Relaxed structures from a DFT study of a Si dangling bond (backed by two N and one O) near the interface of Si4O5N2 on Si(001)

They can include metastable forms and reference structures, such as a clean host or a free molecule. Learned potentials proposed many of the starting structures, and made any amorphous part.

A reaction's end (H9N23O54Si154), relaxed in r2SCAN:
240
Lattice="11.5491 0 0 0 11.5491 0 -0.5436 -0.5228 28.8671" pbc="T T T"
O 10.929 7.293 0.168
O 0.408 11.35 0.299
O 3.316 11.324 0.328
Si 10.313 11.42 0.5
Si 9.309 3.841 0.564
O 5.156 6.023 0.59
Si 4.957 11.256 0.635
Si 2.201 3.556 0.651
Si 4.579 7.534 0.659
Si 5.199 3.281 0.825
Si 9.486 7.447 1.012
Si 2.279 7.585 1.014
Si 1.856 11.35 1.122
Si 9.571 1.789 1.809
O 5.564 8.068 1.843
Si 5.479 5.233 2.034
Si 1.8 5.522 2.019
Si 9.563 9.581 1.96
Si 5.494 1.459 2.139
Si 1.846 1.827 2.231
Si 9.391 5.511 2.226
Si 5.545 9.661 2.289
Si 1.826 9.421 2.377
Si 7.594 1.72 3.261
Si 11.361 1.858 3.409
Si 7.399 5.601 3.411
Si 11.413 5.555 3.426
Si 7.627 9.65 3.389
Si 3.657 5.558 3.502
Si 11.348 9.454 3.512
Si 3.704 1.723 3.63
Si 3.697 9.563 3.737
Si 7.505 3.648 4.731
Si 7.507 7.606 4.7
Si 7.592 -0.068 4.815
Si 11.363 7.496 4.809
Si 11.371 11.446 4.779
Si 3.707 3.685 4.912
Si 11.387 3.7 4.857
Si 3.706 7.51 4.87
Si 3.65 11.445 5.047
Si 9.415 7.529 6.132
Si 9.486 -0.108 6.188
Si 1.754 3.681 6.232
Si 5.652 3.67 6.211
Si 9.422 3.699 6.159
Si 1.743 7.531 6.181
Si 5.649 7.552 6.179
Si 1.676 11.432 6.247
Si 5.666 11.424 6.216
Si 5.656 5.624 7.548
Si 9.426 5.627 7.536
Si 1.717 9.473 7.528
Si 5.625 9.479 7.546
Si 9.452 9.476 7.504
Si 1.734 1.778 7.603
Si 5.634 1.764 7.588
Si 9.463 1.791 7.565
Si 1.752 5.626 7.572
Si 3.687 1.751 8.913
Si 7.545 1.758 8.937
Si 11.376 1.777 8.946
Si 3.705 5.631 8.911
Si 7.541 5.628 8.945
Si 11.362 5.629 8.92
Si 3.656 9.495 8.864
Si 7.546 9.488 8.904
Si 11.366 9.484 8.895
Si 3.667 7.596 10.247
Si -0.164 -0.161 10.3
Si 3.666 -0.168 10.276
Si 7.533 -0.16 10.313
Si -0.163 3.69 10.283
Si 3.69 3.674 10.254
Si 7.53 3.679 10.27
Si -0.164 7.586 10.263
Si 7.54 7.581 10.274
Si 9.451 3.635 11.604
Si 1.777 3.656 11.631
Si 5.603 3.681 11.62
Si 1.755 7.56 11.648
Si 9.473 7.607 11.619
Si 5.59 7.66 11.601
Si 1.77 -0.17 11.679
Si 5.572 -0.158 11.653
Si 9.468 -0.153 11.67
Si 9.504 5.606 12.819
Si 5.544 5.692 12.834
Si 5.569 1.757 13.012
Si 9.451 1.758 13.05
Si 1.764 5.587 12.955
Si 1.749 1.753 13.057
Si 1.808 9.465 13.071
Si 5.62 9.526 13.099
Si 9.462 9.499 13.06
Si 7.537 5.759 14.004
Si -0.204 5.438 14.245
Si 3.702 5.673 14.299
Si -0.181 1.704 14.443
Si 7.487 1.723 14.376
Si 3.679 1.812 14.434
Si -0.146 9.419 14.394
Si 3.717 9.464 14.516
Si 7.567 9.634 14.492
Si 7.341 3.86 15.274
Si -0.121 7.364 15.525
Si 7.556 7.543 15.523
Si 3.619 3.809 15.742
Si -0.191 -0.245 15.816
Si 3.735 -0.101 15.815
Si -0.257 3.613 15.833
Si 3.739 7.479 15.857
Si 7.619 -0.017 16.053
Si 9.073 3.863 16.745
Si 5.633 4.451 16.785
Si 9.485 7.089 16.768
Si 5.81 6.809 16.873
Si 1.693 6.883 16.922
Si 1.744 0.174 17.023
H 1.728 1.673 17.034
Si 1.71 4.374 17.063
Si 5.577 -0.041 17.313
N 9.294 5.433 17.406
Si 9.666 -0.052 17.486
O 8.309 2.761 17.774
O 1.381 7.848 18.226
O 5.36 10.116 18.221
O 6.053 3.961 18.331
N 5.646 1.35 18.425
O 6.423 7.067 18.368
N 9.764 7.643 18.408
O 10.238 1.107 18.535
O 9.422 10.236 18.483
Si 6.904 2.603 18.601
O 1.985 3.714 18.551
Si 9.704 6.014 18.942
Si 1.837 -0.049 19.359
Si 9.355 8.926 19.435
O 11.139 5.455 19.453
N 3.552 -0.098 19.615
O 3.417 8.664 19.58
Si 4.424 9.95 19.563
Si 1.801 8.38 19.687
Si 4.537 1.325 19.791
Si 7.111 7.011 19.838
N 1.04 1.491 19.95
Si 10.862 1.323 20.037
Si 1.921 3.041 20.03
O 7.409 2.306 20.102
N 8.492 5.921 20.118
N 7.781 8.621 20.054
N 1.178 9.992 20.052
H 4.886 6.817 20.427
N 3.48 2.524 20.573
O 1.36 7.104 20.681
O 7.556 -0.321 20.811
Si 0.442 5.705 20.817
N 5.794 6.54 20.767
O 10.36 9.027 20.765
O 5.397 9.727 20.832
O 10.603 -0.001 20.921
O 10.143 2.508 20.889
O 1.322 4.298 20.974
Si 7.003 9.726 21.082
Si 7.051 1.171 21.23
Si -0.111 10.193 21.182
N 5.369 1.158 21.34
Si 9.007 5.652 21.726
H 5.76 6.355 21.75
N 10.744 5.877 22.029
H 2.901 0.522 22.089
Si 3.883 1.61 22.075
H 5.59 4.217 22.236
O 8.621 4.163 22.228
Si 9.249 2.677 22.258
O 7.999 1.649 22.45
O 8.071 6.7 22.548
O 7.308 9.288 22.631
O 0.539 10.363 22.671
H 5.276 4.187 22.909
Si 7.251 7.838 23.344
O 5.663 7.433 23.424
O 10.177 2.456 23.554
O 3.95 2.038 23.651
Si 10.96 6.169 23.717
H 1.214 4.694 23.753
O 10.805 7.753 24.072
Si 1.012 10.891 24.159
N 0.863 5.466 24.305
O 2.521 -0.074 24.372
H 7.087 4.385 24.356
O 3.242 8.102 24.353
O 9.645 5.544 24.458
O 0.062 0.562 24.615
Si 4.714 7.522 24.729
Si 3.587 1.034 24.919
Si 10.495 1.678 24.931
N 7.859 7.762 24.941
N 0.884 9.49 25.131
N 7.114 4.965 25.183
Si 8.393 6.092 25.333
Si 10.91 8.761 25.346
O 4.921 0.267 25.427
O 4.6 6.034 25.402
O 9.799 9.927 25.433
O 9.217 0.934 25.597
Si 2.201 8.511 25.553
N 5.391 8.628 25.85
O 11.017 2.795 25.966
Si 1.353 5.551 25.962
N 7.283 10.561 26.034
O 3.038 1.949 26.137
Si 7.074 8.841 26.057
Si 5.74 5.151 26.186
O 1.813 7.08 26.213
Si 8.911 11.03 26.242
O 2.48 4.468 26.386
Si 5.94 -0.075 26.661
O 10.886 7.919 26.722
O 2.964 9.385 26.667
N 5.103 3.676 26.798
Si 3.407 3.288 27.013
N 0.012 5.258 27.01
N 8.88 6.157 26.957
Si 4.458 9.114 27.192
O 6.501 1.306 27.301
Si -0.388 3.617 27.343
O 6.303 6.043 27.433
Si 10.47 6.515 27.431
O 7.471 8.388 27.572
O 9.241 11.026 27.834
Si 6.085 2.756 27.932
N 5.109 10.55 27.892
Si 7.639 6.799 27.964
O 0.727 2.83 28.197
O 4.379 7.896 28.233
O 9.89 3.589 28.307
O 7.434 3.454 28.483
H 1.223 7.308 28.524
N 3.195 2.987 28.728

A reaction's end (H9N23O54Si154), relaxed in HSE06:
240
Lattice="11.5491 0 0 0 11.5491 0 -0.5436 -0.5228 28.8671" pbc="T T T"
O 10.913 7.284 0.158
O 3.3 11.321 0.338
O 0.391 11.355 0.321
Si 10.3 11.419 0.518
Si 9.299 3.833 0.57
O 5.151 6.034 0.608
Si 4.94 11.252 0.628
Si 2.196 3.567 0.66
Si 4.574 7.542 0.672
Si 5.181 3.294 0.826
Si 9.473 7.447 0.997
Si 2.275 7.585 1.036
Si 1.844 11.353 1.132
Si 9.566 1.79 1.826
O 5.555 8.078 1.854
Si 5.467 5.24 2.046
Si 1.799 5.524 2.041
Si 9.557 9.576 1.969
Si 5.481 1.463 2.132
Si 1.843 1.832 2.237
Si 9.381 5.515 2.224
Si 5.534 9.668 2.295
Si 1.817 9.425 2.389
Si 7.582 1.721 3.264
Si 11.358 1.862 3.419
Si 7.393 5.601 3.42
Si 11.402 5.558 3.433
Si 7.619 9.652 3.393
Si 3.651 5.563 3.518
Si 11.338 9.454 3.524
Si 3.701 1.726 3.636
Si 3.689 9.569 3.746
Si 7.498 3.647 4.737
Si 7.5 7.609 4.705
Si 7.585 -0.065 4.819
Si 11.356 7.496 4.817
Si 11.365 11.45 4.786
Si 3.703 3.687 4.921
Si 11.379 3.704 4.866
Si 3.7 7.516 4.88
Si 3.643 11.451 5.057
Si 9.407 7.532 6.139
Si 9.478 -0.104 6.194
Si 1.748 3.684 6.239
Si 5.648 3.672 6.22
Si 9.414 3.7 6.166
Si 1.736 7.534 6.189
Si 5.644 7.557 6.186
Si 5.661 11.428 6.222
Si 1.668 -0.112 6.255
Si 9.42 5.63 7.541
Si 1.711 9.476 7.534
Si 9.446 9.48 7.509
Si 1.726 1.782 7.613
Si 5.63 1.767 7.596
Si 9.456 1.794 7.573
Si 1.748 5.63 7.579
Si 5.651 5.628 7.553
Si 5.621 9.484 7.551
Si 3.682 1.754 8.919
Si 7.54 1.76 8.945
Si 3.701 5.636 8.914
Si 7.535 5.632 8.949
Si 11.356 5.634 8.924
Si 3.651 9.498 8.867
Si 7.54 9.492 8.909
Si 11.36 9.488 8.901
Si 11.367 1.781 8.958
Si 3.663 7.6 10.25
Si -0.17 -0.159 10.309
Si 3.663 -0.167 10.281
Si 7.528 -0.159 10.321
Si -0.17 3.699 10.291
Si 3.689 3.679 10.256
Si 7.525 3.684 10.274
Si -0.17 7.591 10.268
Si 7.534 7.586 10.278
Si 9.442 3.648 11.612
Si 1.776 3.664 11.63
Si 5.601 3.685 11.624
Si 1.751 7.565 11.649
Si 9.466 7.614 11.622
Si 5.585 7.664 11.605
Si 1.768 -0.168 11.685
Si 5.568 -0.159 11.661
Si 9.462 -0.153 11.679
Si 9.489 5.621 12.83
Si 5.537 5.696 12.838
Si 5.565 1.761 13.014
Si 9.449 1.764 13.048
Si 1.76 5.593 12.955
Si 1.752 1.762 13.052
Si 1.806 9.465 13.078
Si 5.617 9.524 13.109
Si 9.455 9.497 13.073
Si 7.52 5.778 14.021
Si -0.208 5.451 14.239
Si 3.697 5.674 14.303
Si -0.178 1.719 14.429
Si 7.486 1.725 14.373
Si 3.676 1.818 14.434
Si -0.148 9.419 14.401
Si 3.715 9.454 14.525
Si 7.56 9.629 14.508
Si 7.341 3.864 15.269
Si -0.102 7.363 15.536
Si 7.543 7.545 15.569
Si 3.613 3.813 15.745
Si -0.181 -0.225 15.796
Si 3.73 -0.1 15.808
Si -0.255 3.627 15.815
Si 3.744 7.465 15.87
Si 7.621 -0.01 16.052
Si 9.076 3.863 16.734
Si 5.633 4.451 16.772
Si 9.495 7.077 16.76
Si 5.8 6.801 16.931
Si 1.708 6.864 16.945
Si 1.745 0.186 17.018
H 1.73 1.683 17.007
Si 1.701 4.373 17.065
Si 5.571 -0.033 17.304
N 9.294 5.427 17.409
Si 9.687 -0.03 17.466
O 8.301 2.754 17.751
O 1.389 7.845 18.23
O 5.351 10.127 18.209
O 6.05 3.95 18.321
N 5.641 1.354 18.417
N 9.757 7.638 18.398
O 9.494 10.235 18.436
O 10.237 1.116 18.538
O 1.885 3.634 18.52
O 6.326 6.994 18.483
Si 6.905 2.594 18.584
Si 9.699 6.016 18.94
Si 1.836 -0.049 19.358
Si 9.4 8.948 19.404
H 4.602 5.028 19.538
O 11.127 5.462 19.46
N 3.553 -0.087 19.609
O 3.414 8.694 19.586
Si 4.425 9.965 19.555
N 3.852 5.698 19.657
Si 1.807 8.377 19.687
Si 4.529 1.337 19.779
H 4.284 6.6 19.798
Si 7.17 7.095 19.868
Si 10.857 1.307 20.043
N 1.032 1.47 19.968
Si 1.89 3.029 20.017
N 7.814 8.697 20.005
N 1.187 9.995 20.047
O 7.403 2.318 20.088
N 8.491 5.944 20.124
H 3.404 5.463 20.531
N 3.463 2.533 20.558
O 1.336 7.124 20.694
O 10.386 9.02 20.741
O 7.552 -0.286 20.826
Si 0.436 5.716 20.815
O 5.417 9.721 20.805
O 10.593 -0.023 20.911
O 10.14 2.48 20.909
H 6.169 6.885 20.917
O 1.311 4.301 20.96
Si 7.019 9.757 21.069
Si 7.037 1.202 21.226
Si -0.097 10.189 21.175
N 5.358 1.187 21.325
Si 9.013 5.658 21.731
N 10.744 5.885 22.031
H 2.898 0.521 22.076
Si 3.868 1.618 22.061
O 8.634 4.164 22.21
Si 9.243 2.675 22.268
O 7.97 1.68 22.453
O 8.082 6.694 22.557
O 7.309 9.267 22.597
O 0.544 10.368 22.664
Si 7.216 7.818 23.315
O 5.628 7.436 23.367
O 3.946 2.047 23.633
O 10.148 2.444 23.576
Si 10.951 6.172 23.72
H 1.2 4.694 23.75
O 10.798 7.752 24.086
Si 1.004 10.893 24.154
H 7.076 4.379 24.346
N 0.847 5.46 24.306
O 3.226 8.09 24.341
O 2.505 -0.049 24.36
O 9.631 5.548 24.447
O 0.04 0.55 24.611
Si 4.706 7.517 24.695
Si 3.581 1.048 24.906
Si 10.48 1.664 24.947
N 7.817 7.756 24.918
N 0.879 9.49 25.123
N 7.108 4.959 25.172
Si 8.376 6.099 25.313
O 4.905 0.268 25.416
O 4.609 6.033 25.377
Si 10.908 8.76 25.357
Si 2.192 8.499 25.543
O 9.784 9.909 25.463
O 9.211 0.915 25.618
N 5.369 8.624 25.83
O 11.008 2.773 25.984
Si 1.338 5.545 25.959
Si 7.05 8.837 26.039
N 7.265 10.559 26.036
O 3.042 1.965 26.123
Si 5.737 5.152 26.172
O 1.799 7.072 26.203
Si 8.895 11.015 26.265
O 2.47 4.471 26.386
Si 5.916 -0.079 26.655
O 10.896 7.914 26.728
O 2.95 9.365 26.662
N 5.096 3.684 26.8
N 8.872 6.173 26.934
Si 3.402 3.297 27.011
N -0.004 5.25 27.003
Si 4.445 9.101 27.183
O 6.461 1.302 27.301
Si -0.404 3.612 27.35
O 6.302 6.035 27.422
Si 10.46 6.512 27.422
O 7.449 8.385 27.551
Si 6.066 2.755 27.934
Si 7.632 6.803 27.942
N 5.085 10.542 27.883
O 9.217 11.014 27.856
O 0.707 2.845 28.221
O 4.37 7.9 28.242
O 9.87 3.588 28.306
O 7.421 3.425 28.5
H 1.215 7.289 28.544
N 3.183 2.999 28.724

A reaction's end (H9N23O54Si154), relaxed in HSE06:
240
Lattice="11.5491 0 0 0 11.5491 0 -0.5436 -0.5228 28.8671" pbc="T T T"
O 10.93 7.281 0.166
O 3.308 11.318 0.349
O 0.4 11.351 0.326
Si 10.309 11.418 0.523
Si 9.308 3.828 0.569
O 5.154 6.03 0.613
Si 4.948 11.252 0.644
Si 2.199 3.561 0.661
Si 4.577 7.537 0.686
Si 5.182 3.288 0.831
Si 9.491 7.443 1.009
Si 2.278 7.581 1.043
Si 1.851 11.35 1.14
Si 9.573 1.787 1.829
O 5.56 8.071 1.867
Si 5.472 5.235 2.05
Si 1.804 5.518 2.043
Si 9.566 9.574 1.972
Si 5.487 1.463 2.142
Si 1.849 1.829 2.241
Si 9.392 5.507 2.227
Si 5.541 9.663 2.304
Si 1.823 9.421 2.395
Si 7.59 1.719 3.267
Si 11.364 1.859 3.421
Si 7.401 5.597 3.418
Si 11.411 5.552 3.437
Si 7.628 9.647 3.397
Si 3.657 5.559 3.52
Si 11.345 9.452 3.528
Si 3.705 1.724 3.641
Si 3.695 9.565 3.751
Si 7.505 3.645 4.738
Si 7.507 7.603 4.705
Si 7.591 -0.068 4.82
Si 11.362 7.492 4.818
Si 11.371 11.447 4.787
Si 3.709 3.684 4.924
Si 11.386 3.7 4.868
Si 3.705 7.512 4.882
Si 3.649 11.447 5.058
Si 9.413 7.527 6.138
Si 9.485 -0.107 6.193
Si 1.755 3.682 6.239
Si 5.654 3.669 6.22
Si 9.42 3.697 6.165
Si 1.742 7.53 6.189
Si 5.65 7.552 6.186
Si 5.668 11.423 6.222
Si 1.674 11.432 6.254
Si 9.425 5.626 7.541
Si 1.716 9.473 7.532
Si 5.627 9.479 7.55
Si 9.451 9.476 7.506
Si 1.733 1.778 7.608
Si 5.635 1.763 7.593
Si 9.462 1.79 7.569
Si 1.753 5.626 7.579
Si 5.657 5.624 7.553
Si 3.687 1.75 8.915
Si 7.545 1.757 8.94
Si 11.375 1.777 8.949
Si 3.705 5.631 8.914
Si 7.541 5.628 8.948
Si 11.361 5.63 8.922
Si 3.656 9.495 8.865
Si 7.547 9.489 8.906
Si 11.365 9.485 8.896
Si 3.667 7.597 10.246
Si -0.164 -0.161 10.301
Si 3.666 -0.169 10.277
Si 7.534 -0.161 10.315
Si -0.162 3.691 10.283
Si 3.691 3.673 10.253
Si 7.531 3.679 10.27
Si -0.165 7.588 10.262
Si 7.54 7.582 10.274
Si 9.452 3.636 11.601
Si 1.778 3.657 11.628
Si 5.604 3.679 11.616
Si 1.754 7.562 11.645
Si 9.474 7.61 11.617
Si 5.59 7.662 11.598
Si 1.77 -0.169 11.678
Si 5.572 -0.159 11.652
Si 9.469 -0.152 11.67
Si 9.507 5.608 12.812
Si 5.544 5.691 12.823
Si 1.764 5.589 12.949
Si 5.569 1.758 13.008
Si 9.452 1.76 13.046
Si 1.75 1.755 13.053
Si 1.806 9.465 13.069
Si 5.621 9.525 13.097
Si 9.461 9.5 13.059
Si 7.537 5.76 13.989
Si -0.202 5.442 14.239
Si 3.705 5.672 14.288
Si -0.181 1.709 14.436
Si 7.488 1.723 14.369
Si 3.679 1.813 14.426
Si -0.147 9.421 14.393
Si 3.716 9.462 14.51
Si 7.566 9.635 14.489
Si 7.343 3.864 15.26
Si -0.12 7.364 15.524
Si 7.559 7.537 15.509
Si 3.62 3.811 15.729
Si -0.194 -0.237 15.807
Si 3.729 -0.1 15.805
Si -0.258 3.62 15.822
Si 3.746 7.472 15.843
Si 7.615 -0.014 16.047
Si 9.071 3.866 16.736
Si 5.635 4.452 16.767
Si 9.482 7.08 16.76
Si 5.818 6.806 16.863
Si 1.702 6.878 16.908
Si 1.741 0.191 17.009
H 1.724 1.691 17
Si 1.712 4.374 17.049
Si 5.567 -0.034 17.306
N 9.295 5.431 17.407
Si 9.664 -0.047 17.478
O 8.298 2.756 17.748
O 1.408 7.839 18.216
O 5.349 10.127 18.212
O 6.049 3.955 18.309
N 5.635 1.356 18.411
O 6.433 7.071 18.354
N 9.75 7.645 18.395
O 10.232 1.103 18.535
O 1.981 3.718 18.538
O 9.421 10.234 18.461
Si 6.898 2.599 18.581
Si 9.696 6.022 18.941
Si 1.835 -0.04 19.345
Si 9.354 8.933 19.422
O 11.129 5.471 19.457
N 3.548 -0.089 19.603
O 3.422 8.674 19.584
Si 4.421 9.963 19.558
Si 1.809 8.382 19.676
Si 4.531 1.334 19.779
Si 7.114 7.026 19.828
N 1.036 1.497 19.934
Si 10.863 1.319 20.033
Si 1.915 3.048 20.017
N 7.782 8.635 20.046
N 1.184 9.996 20.034
O 7.408 2.297 20.077
N 8.49 5.937 20.121
H 4.888 6.864 20.422
N 3.47 2.526 20.564
O 1.36 7.113 20.671
O 10.368 9.033 20.74
O 7.553 -0.315 20.826
Si 0.439 5.718 20.812
N 5.792 6.572 20.756
O 5.398 9.743 20.822
O 10.618 -0.006 20.913
O 10.144 2.491 20.899
O 1.317 4.308 20.957
Si 7 9.731 21.08
Si 7.044 1.18 21.216
Si -0.1 10.189 21.167
N 5.364 1.173 21.321
Si 9.009 5.663 21.726
H 5.761 6.369 21.735
N 10.745 5.894 22.029
H 2.904 0.514 22.076
Si 3.878 1.609 22.063
O 8.64 4.168 22.216
H 5.31 4.322 22.218
Si 9.245 2.676 22.259
O 7.98 1.67 22.438
O 8.065 6.699 22.552
O 7.296 9.281 22.624
O 0.549 10.351 22.658
H 5.081 4.298 22.927
Si 7.239 7.836 23.343
O 5.654 7.435 23.43
O 3.954 2.023 23.64
O 10.151 2.442 23.569
H 1.226 4.721 23.737
Si 10.953 6.175 23.72
O 10.796 7.755 24.086
Si 1.008 10.882 24.148
N 0.849 5.465 24.308
O 2.509 -0.064 24.365
H 7.081 4.385 24.365
O 9.633 5.552 24.449
O 3.241 8.091 24.364
O 0.043 0.543 24.597
Si 4.714 7.518 24.74
Si 3.586 1.031 24.912
Si 10.487 1.66 24.937
N 7.844 7.764 24.941
N 0.885 9.484 25.126
N 7.112 4.967 25.188
Si 8.387 6.099 25.329
O 4.908 0.252 25.43
O 4.609 6.033 25.413
Si 10.912 8.757 25.361
O 9.794 9.912 25.472
O 9.22 0.916 25.617
Si 2.197 8.498 25.558
N 5.383 8.624 25.864
O 11.024 2.766 25.976
Si 1.344 5.542 25.961
O 3.052 1.955 26.128
Si 7.065 8.838 26.064
N 7.276 10.558 26.052
Si 5.746 5.151 26.197
O 1.807 7.068 26.214
Si 8.906 11.019 26.27
O 2.474 4.462 26.382
Si 5.923 -0.083 26.667
O 10.903 7.908 26.73
O 2.955 9.365 26.678
N 5.102 3.681 26.809
N 8.882 6.165 26.948
Si 3.406 3.291 27.012
N 0.003 5.243 27.005
Si 4.449 9.105 27.206
O 6.469 1.301 27.307
Si -0.398 3.603 27.345
O 6.313 6.034 27.445
Si 10.472 6.507 27.43
O 7.468 8.382 27.574
Si 6.071 2.751 27.943
N 5.094 10.544 27.901
O 9.229 11.022 27.861
Si 7.647 6.799 27.961
O 0.709 2.838 28.223
O 9.87 3.573 28.294
O 4.372 7.902 28.261
O 7.422 3.424 28.512
H 1.227 7.285 28.547
N 3.185 2.994 28.727
